Relaxed surfaces of SiTe7La8 (Fm-3m)

Miller indices refer to the conventional cell with roughly a = 12.9 Å. A slab's termination, or an adsorbate's site, needn't be the most stable one. Unless it was free, the lattice is the bulk crystal's, which may come from another functional.

A (100) slab (16 La, 2 Si and 14 Te atoms), relaxed in RPBE with the first 16 atoms held:
32
Lattice="9.2318 0 0 0 9.2318 0 0 0 25.6459" pbc="T T F"
Te 0 0 11.298
Te 4.616 0 11.298
La 2.459 2.459 11.298
La 6.772 2.459 11.298
Te 0 4.616 11.298
Si 4.616 4.616 11.298
La 2.459 6.772 11.298
La 6.772 6.772 11.298
La 4.616 4.616 14.348
La 4.616 0 14.562
Te 2.308 2.308 14.562
Te 6.924 2.308 14.562
La 0 4.616 14.562
Te 2.308 6.924 14.562
Te 6.924 6.924 14.562
La 0 0 14.776
Te 2.301 2.301 7.842
Te 6.931 2.301 7.842
Te 2.301 6.931 7.842
Te 6.931 6.931 7.842
La 0 0 8.219
La 4.616 0 8.212
La 0 4.616 8.212
La 4.616 4.616 8.378
La 2.163 2.163 17.695
La 7.069 2.163 17.695
La 2.163 7.069 17.695
La 7.069 7.069 17.695
Si 0 0 17.794
Te 4.616 4.616 17.865
Te 4.616 0 18.027
Te 0 4.616 18.027

A (100) slab (16 La, 2 Si and 14 Te atoms), relaxed in RPBE with the first 17 atoms held:
32
Lattice="9.2318 0 0 0 9.2318 0 0 0 25.6459" pbc="T T F"
Te 2.301 2.301 6.592
Te 6.931 2.301 6.592
Te 2.301 6.931 6.592
Te 6.931 6.931 6.592
La 0 0 6.969
La 4.616 0 6.962
La 0 4.616 6.962
La 4.616 4.616 7.128
Te 0 0 10.048
Te 4.616 0 10.048
La 2.459 2.459 10.048
La 6.772 2.459 10.048
Te 0 4.616 10.048
Si 4.616 4.616 10.048
La 2.459 6.772 10.048
La 6.772 6.772 10.048
La 4.616 4.616 13.098
La 4.616 0 13.325
Te 2.313 2.313 13.271
Te 6.919 2.313 13.271
La 0 4.616 13.325
Te 2.313 6.919 13.271
Te 6.919 6.919 13.271
La 0 0 13.417
La 2.161 2.161 16.403
La 7.07 2.161 16.403
La 2.161 7.07 16.403
La 7.07 7.07 16.403
Si 0 0 16.466
Te 4.616 4.616 16.596
Te 4.616 0 16.764
Te 0 4.616 16.764

A (100) slab with N added as an adsorbate (16 La, 1 N, 2 Si and 14 Te atoms), relaxed in RPBE with the first 17 atoms held:
33
Lattice="9.2318 0 0 0 9.2318 0 0 0 25.6459" pbc="T T F"
Te 2.301 2.301 6.592
Te 6.931 2.301 6.592
Te 2.301 6.931 6.592
Te 6.931 6.931 6.592
La 0 0 6.969
La 4.616 0 6.962
La 0 4.616 6.962
La 4.616 4.616 7.128
Te 0 0 10.048
Te 4.616 0 10.048
La 2.459 2.459 10.048
La 6.772 2.459 10.048
Te 0 4.616 10.048
Si 4.616 4.616 10.048
La 2.459 6.772 10.048
La 6.772 6.772 10.048
La 4.616 4.616 13.098
La 4.616 0.04 13.271
Te 2.283 2.329 13.349
Te 6.949 2.329 13.349
La 0 4.686 13.266
Te 2.343 6.943 13.251
Te 6.889 6.943 13.251
La 0 9.201 13.35
La 2.254 7.011 16.37
La 6.977 7.011 16.37
Si 0 9.004 16.546
La 1.997 2.109 16.607
La 7.235 2.109 16.607
Te 0 4.763 16.616
Te 4.616 0.024 16.743
Te 4.616 4.616 16.651
N 0 1.422 17.303

A (100) slab with N added as an adsorbate (16 La, 1 N, 2 Si and 14 Te atoms), relaxed in RPBE with the first 17 atoms held:
33
Lattice="9.2318 0 0 0 9.2318 0 0 0 25.6459" pbc="T T F"
Te 2.301 2.301 6.592
Te 6.931 2.301 6.592
Te 2.301 6.931 6.592
Te 6.931 6.931 6.592
La 0 0 6.969
La 4.616 0 6.962
La 0 4.616 6.962
La 4.616 4.616 7.128
Te 0 0 10.048
Te 4.616 0 10.048
La 2.459 2.459 10.048
La 6.772 2.459 10.048
Te 0 4.616 10.048
Si 4.616 4.616 10.048
La 2.459 6.772 10.048
La 6.772 6.772 10.048
La 4.616 4.616 13.098
Te 2.343 2.297 13.264
Te 6.888 2.297 13.264
La 0 4.6 13.272
Te 2.286 6.897 13.28
Te 6.945 6.897 13.28
La 4.616 9.166 13.317
La 0 0.009 13.652
N 0 1.201 15.73
La 2.046 1.955 16.431
La 7.186 1.955 16.431
La 2.287 6.855 16.418
La 6.945 6.855 16.418
Te 4.616 4.435 16.596
Si 0 8.849 16.707
Te 0 4.57 16.846
Te 4.616 9.11 16.753
